Relaxed structures: P-6m2 MoP(10-10) on P41212 Ti5Si4(001)

9 cells of MoP(10-10) on 2 of Ti5Si4(001), with [0001] along [110]; the film is strained by −1.0% and −2.5% in the plane and +1.1% along its normal. The learned potential PET-MAD placed the film on the substrate, for up to three pairs of terminations. DFT then relaxed up to 6 Å on each side of the interface, with the rest of the substrate held and the rest of the film rigid, and the same atoms of each slab alone.

The interface (45 Mo, 45 P, 32 Si and 40 Ti atoms), relaxed in r2SCAN+rVV10:
162
Lattice="6.6787 6.6787 0 -6.6787 6.6787 0 0 0 38.4" pbc="T T F"
Si -5.188 5.889 6.751
Si 1.491 5.889 6.751
Ti -0.103 0.994 7.06
Ti -3.391 4.314 7.135
Ti 3.288 4.314 7.135
Ti -0.103 7.673 7.06
Si 1.992 2.284 7.644
Si 1.992 8.963 7.644
Si -2.076 6.37 7.731
Si 4.603 6.37 7.731
Ti -0.01 4.422 8.267
Ti -0.01 11.101 8.267
Ti -2.178 2.222 8.539
Ti -2.178 8.901 8.539
Ti -4.351 6.715 9.095
Ti 2.328 6.715 9.095
Si 0.287 2.022 9.331
Si 0.287 8.701 9.331
Si -2.38 4.702 9.474
Si 4.299 4.702 9.474
Ti 2.348 3.311 10.055
Ti -1.004 6.71 10.114
Ti 5.675 6.71 10.114
Ti 2.348 9.99 10.055
Si 0.927 5.298 10.69
Si 0.927 11.976 10.69
Si -3.023 8.033 10.849
Si 3.656 8.033 10.849
Ti -1.04 3.318 11.215
Ti -1.04 9.996 11.215
Ti 1.143 1.149 11.616
Ti 1.143 7.827 11.616
Ti -3.357 5.646 11.999
Ti 3.322 5.646 11.999
Si 1.33 3.642 12.376
Si 1.33 10.321 12.376
Si -1.374 7.63 12.547
Si 5.304 7.63 12.547
Ti 0.035 5.689 13.105
Ti 0.03 12.361 13.102
Ti -3.372 9.018 13.16
Ti 3.308 9.026 13.175
Si -1.942 4.294 13.666
Si -1.939 10.966 13.657
Si -4.678 6.964 13.879
Si 2.017 6.979 13.901
Ti 0.032 2.317 14.222
Ti 0.044 8.983 14.248
Ti 2.213 4.475 14.655
Ti 2.201 11.151 14.676
Ti -2.314 6.621 14.953
Ti 4.39 6.627 15.014
Si -0.283 4.698 15.449
Si -0.292 11.35 15.447
Si -4.324 8.628 15.533
Si 2.365 8.655 15.599
Ti -2.286 9.925 15.941
Ti -2.294 3.323 15.986
Ti -5.613 6.583 16.262
Ti 1.137 6.578 16.293
Si -0.848 1.363 16.613
Si -0.87 7.949 16.585
Si 3.147 5.244 16.948
Si -3.636 5.234 17.052
Ti 1.115 3.354 17.396
Ti 0.978 10.017 17.44
Ti -1.173 5.616 17.743
Ti 5.517 5.531 17.786
Ti -3.301 7.739 17.754
Ti 3.454 7.767 17.802
Si -1.343 3.151 18.201
Si -1.599 9.661 18.21
P -4.413 4.53 19.412
P -6.551 6.745 19.422
P 2.194 2.291 19.482
P 0.105 4.557 19.521
P 2.133 6.657 19.469
P 0.048 8.875 19.55
P -2.211 6.697 19.632
P 4.395 4.547 19.687
P 4.387 8.851 19.832
Mo 0.022 2.27 20.581
Mo -2.194 4.489 20.629
Mo 2.211 4.471 20.637
Mo -4.427 6.737 20.61
Mo -0.004 6.703 20.647
Mo 4.474 6.684 20.645
Mo -2.215 8.958 20.609
Mo 2.19 8.956 20.598
Mo 0.036 11.193 20.575
P -5.558 5.595 22.427
P -1.082 10.068 22.445
P -1.087 1.133 22.458
P -3.357 3.38 22.457
P 1.118 3.364 22.47
P -1.107 5.598 22.481
P 3.348 5.612 22.481
P -3.341 7.822 22.465
P 1.131 7.838 22.473
Mo 1.126 1.142 23.43
Mo -1.108 3.371 23.42
Mo 3.353 3.371 23.422
Mo -3.337 5.602 23.426
Mo 1.123 5.6 23.44
Mo 5.585 5.597 23.43
Mo -1.106 7.835 23.424
Mo 3.349 7.831 23.431
Mo 1.119 10.06 23.437
P 0.009 0.035 25.295
P -2.217 2.261 25.295
P 2.236 2.261 25.295
P -4.443 4.488 25.295
P 0.009 4.488 25.295
P 4.462 4.488 25.295
P -2.217 6.714 25.295
P 2.236 6.714 25.295
P 0.009 8.94 25.295
Mo 0.011 2.263 26.252
Mo -2.215 4.489 26.252
Mo 2.237 4.489 26.252
Mo -4.441 6.715 26.252
Mo 0.011 6.715 26.252
Mo 4.464 6.715 26.252
Mo -2.215 8.941 26.252
Mo 2.237 8.941 26.252
Mo 0.011 11.167 26.252
P -1.101 1.15 28.121
P -3.327 3.376 28.121
P 1.125 3.376 28.121
P -5.553 5.603 28.121
P -1.101 5.603 28.121
P 3.352 5.603 28.121
P -3.327 7.829 28.121
P 1.125 7.829 28.121
P -1.101 10.055 28.121
Mo 1.126 1.15 29.073
Mo -1.1 3.376 29.073
Mo 3.353 3.376 29.073
Mo -3.326 5.602 29.073
Mo 1.126 5.602 29.073
Mo 5.579 5.602 29.073
Mo -1.1 7.828 29.073
Mo 3.353 7.828 29.073
Mo 1.126 10.055 29.073
P 0.015 0.035 30.975
P -2.212 2.261 30.975
P 2.241 2.261 30.975
P -4.438 4.487 30.975
P 0.015 4.487 30.975
P 4.467 4.487 30.975
P -2.212 6.713 30.975
P 2.241 6.713 30.975
P 0.015 8.94 30.975
Mo 0.015 2.261 31.729
Mo -2.211 4.488 31.729
Mo 2.242 4.488 31.729
Mo -4.437 6.714 31.729
Mo 0.015 6.714 31.729
Mo 4.468 6.714 31.729
Mo -2.211 8.94 31.729
Mo 2.242 8.94 31.729
Mo 0.015 11.166 31.729

The strained slab of P-6m2 MoP(10-10) alone (45 Mo and 45 P atoms), relaxed in r2SCAN+rVV10:
90
Lattice="6.6787 6.6787 0 -6.6787 6.6787 0 0 0 25.6" pbc="T T F"
P 0.024 0.031 6.65
P -2.202 2.258 6.65
P 2.25 2.258 6.65
P -4.428 4.484 6.65
P 0.024 4.484 6.65
P 4.477 4.484 6.65
P -2.202 6.71 6.65
P 2.25 6.71 6.65
P 0.024 8.936 6.65
Mo 0.024 2.258 7.755
Mo -2.202 4.484 7.755
Mo 2.25 4.484 7.755
Mo -4.428 6.71 7.755
Mo 0.024 6.71 7.755
Mo 4.476 6.71 7.755
Mo -2.202 8.936 7.755
Mo 2.25 8.936 7.755
Mo 0.024 11.162 7.755
P -1.089 1.144 9.569
P -3.315 3.371 9.569
P 1.137 3.371 9.569
P -5.542 5.597 9.569
P -1.089 5.597 9.569
P 3.363 5.597 9.569
P -3.315 7.823 9.569
P 1.137 7.823 9.569
P -1.089 10.049 9.569
Mo 1.137 1.144 10.543
Mo -1.089 3.371 10.543
Mo 3.363 3.371 10.543
Mo -3.315 5.597 10.543
Mo 1.137 5.597 10.543
Mo 5.59 5.597 10.543
Mo -1.089 7.823 10.543
Mo 3.363 7.823 10.543
Mo 1.137 10.049 10.543
P 0.023 0.031 12.404
P -2.203 2.257 12.404
P 2.25 2.257 12.404
P -4.429 4.484 12.404
P 0.024 4.484 12.404
P 4.476 4.484 12.404
P -2.203 6.71 12.404
P 2.25 6.71 12.404
P 0.023 8.936 12.404
Mo 0.025 2.259 13.36
Mo -2.201 4.485 13.36
Mo 2.252 4.485 13.36
Mo -4.427 6.711 13.36
Mo 0.025 6.711 13.36
Mo 4.478 6.711 13.36
Mo -2.201 8.937 13.36
Mo 2.252 8.937 13.36
Mo 0.025 11.163 13.36
P -1.087 1.146 15.229
P -3.313 3.372 15.229
P 1.139 3.372 15.229
P -5.539 5.598 15.229
P -1.087 5.598 15.229
P 3.366 5.598 15.229
P -3.313 7.825 15.229
P 1.139 7.825 15.229
P -1.087 10.051 15.229
Mo 1.141 1.146 16.181
Mo -1.086 3.372 16.181
Mo 3.367 3.372 16.181
Mo -3.312 5.598 16.181
Mo 1.141 5.598 16.181
Mo 5.593 5.598 16.181
Mo -1.086 7.824 16.181
Mo 3.367 7.824 16.181
Mo 1.141 10.051 16.181
P 0.029 0.031 18.084
P -2.197 2.257 18.084
P 2.255 2.257 18.084
P -4.424 4.483 18.084
P 0.029 4.483 18.084
P 4.481 4.483 18.084
P -2.197 6.71 18.084
P 2.255 6.71 18.084
P 0.029 8.936 18.084
Mo 0.03 2.257 18.837
Mo -2.197 4.484 18.837
Mo 2.256 4.484 18.837
Mo -4.423 6.71 18.837
Mo 0.029 6.71 18.837
Mo 4.482 6.71 18.837
Mo -2.197 8.936 18.837
Mo 2.256 8.936 18.837
Mo 0.029 11.162 18.837

The interface (45 Mo, 45 P, 32 Si and 40 Ti atoms), relaxed in r2SCAN+rVV10:
162
Lattice="6.6787 6.6787 0 -6.6787 6.6787 0 0 0 38.4" pbc="T T F"
Si -1.523 2.876 6.738
Si -1.523 9.555 6.738
Ti -3.345 7.693 6.826
Ti 3.333 7.693 6.826
Si -5.164 5.889 7.118
Si 1.514 5.889 7.118
Ti -0.052 1.047 7.58
Ti -3.32 4.354 7.645
Ti 3.359 4.354 7.645
Ti -0.052 7.725 7.58
Si 1.943 2.44 8.294
Si 1.943 9.119 8.294
Si -1.94 6.331 8.364
Si 4.739 6.331 8.364
Ti -0.025 4.37 8.637
Ti -0.026 11.049 8.637
Ti -2.202 8.864 9.153
Ti 4.477 8.864 9.153
Ti -4.337 6.73 9.593
Ti 2.342 6.73 9.593
Si 0.281 2.024 9.918
Si 0.281 8.703 9.918
Si -2.374 4.701 10.055
Si 4.305 4.701 10.055
Ti 2.358 3.323 10.651
Ti -0.988 6.707 10.702
Ti 5.69 6.707 10.702
Ti 2.358 10.002 10.651
Si 0.943 5.302 11.228
Si 0.943 11.981 11.228
Si -3.032 8.018 11.422
Si 3.647 8.018 11.422
Ti -1.033 3.322 11.786
Ti -1.033 10.001 11.786
Ti 1.143 1.143 12.176
Ti 1.143 7.822 12.176
Ti -3.357 5.646 12.565
Ti 3.322 5.646 12.565
Si 1.344 10.345 12.949
Si 1.347 3.669 12.953
Si -1.379 7.633 13.117
Si 5.308 7.639 13.124
Ti -0.002 5.678 13.638
Ti 0.004 12.36 13.645
Ti -3.373 9.033 13.715
Ti 3.299 9.02 13.706
Si -1.995 4.281 14.312
Si -1.993 10.976 14.325
Si -4.686 6.988 14.44
Si 1.981 6.969 14.447
Ti 0.055 2.357 14.77
Ti 0.045 9.024 14.752
Ti -4.489 4.495 15.261
Ti 2.191 4.497 15.27
Ti -2.304 6.657 15.595
Ti 4.364 6.697 15.616
Si -0.309 4.704 15.935
Si -0.303 11.346 15.941
Si 2.415 8.655 16.043
Si -4.251 8.668 16.088
Ti -5.642 6.714 16.797
Ti -2.365 3.384 16.857
Ti 1.015 6.738 16.904
Ti -2.348 10.08 16.905
Si -0.832 1.523 17.183
Si -0.903 8.184 17.154
Si -3.701 5.408 17.575
Si 3.013 5.423 17.637
Ti 0.975 3.392 17.697
Ti 1.003 9.996 17.723
Ti -1.188 5.623 18.021
Ti 5.572 5.69 18.005
P -2.2 8.872 19.343
P -4.568 6.596 19.386
P -0.069 2.184 19.543
P -2.32 4.279 19.531
P 2.197 8.859 19.505
P 2.164 4.399 19.602
P 0.078 6.731 19.57
P -0.014 11.068 19.63
P 4.39 6.68 19.704
Mo -2.258 6.636 20.534
Mo -4.47 8.828 20.521
Mo -0.057 4.431 20.586
Mo 2.193 6.648 20.641
Mo -2.241 11.049 20.616
Mo 2.172 11.082 20.634
Mo -0.024 8.897 20.658
Mo 4.399 8.865 20.659
Mo -0.025 13.294 20.656
P -3.361 5.552 22.424
P -1.179 7.731 22.422
P -5.569 7.778 22.427
P -3.395 9.937 22.418
P -1.127 3.308 22.464
P 1.07 5.509 22.46
P 3.299 7.748 22.499
P 1.086 9.976 22.486
P -1.153 12.195 22.468
Mo 1.087 3.293 23.432
Mo -1.152 5.527 23.409
Mo 3.304 5.508 23.422
Mo 1.068 7.748 23.426
Mo 5.543 7.749 23.424
Mo -3.378 7.752 23.43
Mo -1.155 9.967 23.405
Mo 3.308 9.983 23.424
Mo 1.082 12.21 23.412
P -0.034 2.181 25.287
P -2.26 4.408 25.287
P 2.192 4.408 25.287
P -4.486 6.634 25.287
P -0.034 6.634 25.287
P 4.419 6.634 25.287
P -2.26 8.86 25.287
P 2.192 8.86 25.287
P -0.034 11.086 25.287
Mo -0.032 4.409 26.244
Mo -2.258 6.635 26.244
Mo 2.194 6.635 26.244
Mo -4.484 8.861 26.244
Mo -0.032 8.861 26.244
Mo 4.42 8.861 26.244
Mo -2.258 11.087 26.244
Mo 2.194 11.087 26.244
Mo -0.032 13.314 26.244
P -1.144 3.296 28.113
P -3.37 5.522 28.113
P 1.082 5.522 28.113
P -5.597 7.749 28.113
P -1.144 7.749 28.113
P 3.308 7.749 28.113
P -3.37 9.975 28.113
P 1.082 9.975 28.113
P -1.144 12.201 28.113
Mo 1.083 3.296 29.065
Mo -1.143 5.522 29.065
Mo 3.309 5.522 29.065
Mo -3.369 7.748 29.065
Mo 1.083 7.748 29.065
Mo 5.536 7.748 29.065
Mo -1.143 9.975 29.065
Mo 3.309 9.975 29.065
Mo 1.083 12.201 29.065
P -0.029 2.181 30.968
P -2.255 4.407 30.968
P 2.198 4.407 30.968
P -4.481 6.633 30.968
P -0.028 6.633 30.968
P 4.424 6.633 30.968
P -2.255 8.86 30.968
P 2.198 8.86 30.968
P -0.029 11.086 30.968
Mo -0.028 4.408 31.721
Mo -2.254 6.634 31.721
Mo 2.198 6.634 31.721
Mo -4.48 8.86 31.721
Mo -0.028 8.86 31.721
Mo 4.425 8.86 31.721
Mo -2.254 11.086 31.721
Mo 2.198 11.086 31.721
Mo -0.028 13.313 31.721

The interface (45 Mo, 45 P, 32 Si and 40 Ti atoms), relaxed in r2SCAN+rVV10:
162
Lattice="6.6787 6.6787 0 -6.6787 6.6787 0 0 0 38.4" pbc="T T F"
Ti 2.132 4.404 6.706
Ti 2.132 11.082 6.706
Si -0.348 4.856 7.164
Si -0.348 11.535 7.164
Ti -2.399 6.627 7.281
Ti 4.28 6.627 7.281
Si -4.144 8.606 7.482
Si 2.535 8.606 7.482
Ti -2.258 3.427 8.035
Ti -2.258 10.106 8.035
Ti -5.616 6.709 8.136
Ti 1.062 6.709 8.136
Si -0.939 1.372 8.753
Si -0.939 8.051 8.753
Si -3.679 5.273 8.888
Si 3 5.273 8.888
Ti 1.043 3.377 9.147
Ti 1.043 10.056 9.147
Ti -1.138 5.537 9.608
Ti -1.138 12.216 9.608
Ti -3.3 7.701 10.035
Ti 3.379 7.701 10.035
Si -1.327 3.057 10.386
Si -1.327 9.735 10.386
Si -5.309 5.729 10.562
Si 1.37 5.729 10.562
Ti -0.024 0.992 11.113
Ti -0.024 7.671 11.113
Ti -3.312 4.324 11.205
Ti 3.367 4.324 11.205
Si 1.964 2.391 11.708
Si 1.964 9.07 11.708
Si -2 6.374 11.885
Si 4.679 6.374 11.885
Ti -0.017 4.372 12.263
Ti -0.017 11.051 12.263
Ti -2.196 2.196 12.653
Ti -2.196 8.875 12.653
Ti 2.315 6.693 13.046
Ti -4.356 6.696 13.092
Si 0.337 1.981 13.425
Si 0.325 8.677 13.44
Si -2.39 4.725 13.607
Si 4.31 4.705 13.586
Ti 2.342 3.338 14.12
Ti 2.33 10.028 14.121
Ti -1.007 6.722 14.185
Ti 5.672 6.717 14.19
Si 0.933 5.33 14.745
Si 0.91 12.004 14.788
Si 3.61 8.043 14.905
Si -3.063 8.063 14.94
Ti -0.964 3.271 15.229
Ti -1.013 9.981 15.3
Ti 1.133 1.159 15.794
Ti 1.145 7.832 15.786
Ti 3.339 5.634 15.909
Ti -3.399 5.694 16.033
Si 1.415 10.405 16.449
Si 1.449 3.741 16.452
Si -1.416 7.565 16.521
Si 5.246 7.552 16.537
Ti 0.04 5.688 17.253
Ti 3.305 8.991 17.333
Si -1.963 4.307 17.429
Ti -3.318 9.02 17.439
Ti -0.021 12.302 17.385
Si -2.053 11.049 17.69
Ti -0.165 2.514 17.948
Ti -0.183 9.181 17.948
Si 2.453 6.54 18.047
Si -4.796 7.101 18.15
P 2.94 3.714 19.566
P -1.466 3.753 19.62
P -3.593 5.888 19.599
P 0.748 5.998 19.611
P 5.266 6.017 19.558
P -1.504 8.14 19.615
P 2.958 8.216 19.639
P 0.836 10.481 19.618
P 0.743 1.551 19.878
Mo 3.001 5.968 20.625
Mo -1.46 10.426 20.628
Mo -1.482 1.546 20.715
Mo -3.684 3.741 20.692
Mo 0.742 3.775 20.72
Mo -5.897 5.956 20.664
Mo -1.449 5.978 20.689
Mo -3.664 8.188 20.663
Mo 0.712 8.254 20.713
P -2.577 4.87 22.538
P 1.894 4.878 22.524
P -4.795 7.087 22.532
P -0.343 7.096 22.539
P 4.092 7.075 22.523
P -2.57 9.333 22.488
P 1.871 9.314 22.54
P -0.364 11.539 22.486
P -0.358 2.648 22.554
Mo -0.353 0.411 23.485
Mo -2.58 2.637 23.498
Mo 1.881 2.644 23.487
Mo -4.808 4.869 23.489
Mo -0.346 4.87 23.5
Mo 4.107 4.863 23.494
Mo -2.578 7.099 23.489
Mo 1.879 7.091 23.499
Mo -0.355 9.324 23.484
P 0.762 1.529 25.359
P -1.465 3.755 25.359
P 2.988 3.755 25.359
P -3.691 5.981 25.359
P 0.762 5.981 25.359
P 5.214 5.981 25.359
P -1.465 8.208 25.359
P 2.988 8.208 25.359
P 0.762 10.434 25.359
Mo -1.463 1.53 26.316
Mo -3.689 3.756 26.316
Mo 0.764 3.756 26.316
Mo -5.915 5.982 26.316
Mo -1.463 5.982 26.316
Mo 2.99 5.982 26.316
Mo -3.689 8.209 26.316
Mo 0.764 8.209 26.316
Mo -1.463 10.435 26.316
P -0.349 2.644 28.184
P -2.575 4.87 28.184
P 1.877 4.87 28.184
P -4.801 7.096 28.184
P -0.349 7.096 28.184
P 4.104 7.096 28.184
P -2.575 9.322 28.184
P 1.877 9.322 28.184
P -0.349 11.549 28.184
Mo -0.347 0.417 29.136
Mo -2.574 2.643 29.136
Mo 1.879 2.643 29.136
Mo -4.8 4.87 29.136
Mo -0.347 4.87 29.136
Mo 4.105 4.87 29.136
Mo -2.574 7.096 29.136
Mo 1.879 7.096 29.136
Mo -0.348 9.322 29.136
P 0.767 1.528 31.039
P -1.459 3.755 31.039
P 2.993 3.755 31.039
P -3.685 5.981 31.039
P 0.767 5.981 31.039
P 5.219 5.981 31.039
P -1.459 8.207 31.039
P 2.993 8.207 31.039
P 0.767 10.434 31.039
Mo -1.459 1.529 31.792
Mo -3.685 3.755 31.792
Mo 0.768 3.755 31.792
Mo -5.911 5.981 31.792
Mo -1.459 5.981 31.792
Mo 2.994 5.981 31.792
Mo -3.685 8.208 31.792
Mo 0.768 8.208 31.792
Mo -1.459 10.434 31.792
